Relaxed crystal structures

Ba3Pd2Bi3 (Cmcm), relaxed in r2SCAN+rVV10:
{"group": "Cmcm", "cell": {"a": 4.961, "b": 12.075, "c": 16.75}, "sites": [["Ba", "4c", 0, 0.1246, 0.25], ["Ba", "8f", 0, 0.4121, 0.1096], ["Pd", "8f", 0, 0.2979, 0.5965], ["Bi", "4c", 0, 0.8204, 0.25], ["Bi", "8f", 0, 0.1293, 0.0342]]}

BaInBi (Pnma), relaxed in r2SCAN+rVV10:
{"group": "Pnma", "cell": {"a": 8.091, "b": 4.579, "c": 11.641}, "sites": [["Ba", "4c", 0.0374, 0.25, 0.7002], ["In", "4c", 0.1519, 0.25, 0.0802], ["Bi", "4c", 0.2653, 0.25, 0.4157]]}

Sc5Bi4Se (I4/mmm), relaxed in r2SCAN+rVV10:
{"group": "I4/mmm", "cell": {"a": 4.167, "c": 29.367}, "sites": [["Sc", "2a", 0, 0, 0], ["Sc", "4e", 0, 0, 0.2014], ["Sc", "4e", 0, 0, 0.4073], ["Bi", "4e", 0, 0, 0.0992], ["Bi", "4e", 0, 0, 0.3031], ["Se", "2b", 0, 0, 0.5]]}

Pd8AuBi2 (C2/m), relaxed in r2SCAN+rVV10:
{"group": "C2/m", "cell": {"a": 14.653, "b": 4.107, "c": 6.523, "beta": 109.69}, "sites": [["Pd", "4i", 0.0857, 0, 0.4517], ["Pd", "4i", 0.1722, 0, 0.9133], ["Pd", "4i", 0.3586, 0, 0.8077], ["Pd", "4i", 0.4638, 0, 0.2668], ["Au", "2a", 0, 0, 0], ["Bi", "4i", 0.2895, 0, 0.3352]]}

Sc5Bi4Se (I4/m), relaxed in r2SCAN+rVV10:
{"group": "I4/m", "cell": {"a": 9.285, "c": 5.901}, "sites": [["Se", "2a", 0, 0, 0], ["Sc", "2b", 0, 0, 0.5], ["Bi", "8h", 0.1975, 0.4055, 0], ["Sc", "8h", 0.2863, 0.0997, 0]]}
